Relaxed crystal structures

Na4Ba3Bi4 (Immm), relaxed in r2SCAN+rVV10:
{"group": "Immm", "cell": {"a": 5.265, "b": 8.247, "c": 17.357}, "sites": [["Na", "8l", 0, 0.302, 0.3241], ["Ba", "2a", 0, 0, 0], ["Ba", "4j", 0.5, 0, 0.3728], ["Bi", "4h", 0, 0.1847, 0.5], ["Bi", "4i", 0, 0, 0.211]]}

Cs3BaCa2Bi3 (Pmmn), relaxed in r2SCAN+rVV10:
{"group": "Pmmn", "origin": 2, "cell": {"a": 17.07, "b": 5.638, "c": 8.898}, "sites": [["Ba", "2a", 0.25, 0.25, 0.0093], ["Ca", "4f", 0.5814, 0.25, -0.0017], ["Bi", "2b", 0.25, 0.75, 0.8002], ["Bi", "4f", 0.4265, 0.25, 0.1961], ["Cs", "2b", 0.25, 0.75, 0.3694], ["Cs", "4f", 0.416, 0.25, 0.6358]]}

Cs2BaSrBi2 (Pmn21), relaxed in r2SCAN+rVV10:
{"group": "Pmn2_1", "cell": {"a": 5.806, "b": 9.973, "c": 9.83}, "sites": [["Cs", "2a", 0, 0.7581, 0.676], ["Cs", "2a", 0, 0.2563, 0.8454], ["Ba", "2a", 0, 0.8957, 0.096], ["Sr", "2a", 0, 0.3992, 0.4333], ["Bi", "2a", 0, 0.0593, 0.4076], ["Bi", "2a", 0, 0.5438, 0.1187]]}

Cs2BaSrBi2 (P21/m), relaxed in r2SCAN+rVV10:
{"group": "P2_1/m", "cell": {"a": 9.95, "b": 5.791, "c": 9.859, "beta": 89.82}, "sites": [["Cs", "2e", 0.0095, 0.25, 0.6632], ["Cs", "2e", 0.5045, 0.25, 0.8321], ["Ba", "2e", 0.1519, 0.25, 0.0839], ["Sr", "2e", 0.6437, 0.25, 0.4218], ["Bi", "2e", 0.3046, 0.25, 0.4032], ["Bi", "2e", 0.7971, 0.25, 0.1144]]}

Cs2BaSrBi2 (P4/nmm), relaxed in r2SCAN+rVV10:
{"group": "P4/nmm", "origin": 2, "cell": {"a": 5.846, "c": 18.013}, "sites": [["Ba", "2a", 0.75, 0.25, 0], ["Sr", "2b", 0.75, 0.25, 0.5], ["Bi", "2c", 0.25, 0.25, 0.1086], ["Bi", "2c", 0.25, 0.25, 0.595], ["Cs", "2c", 0.25, 0.25, 0.3209], ["Cs", "2c", 0.25, 0.25, 0.8091]]}
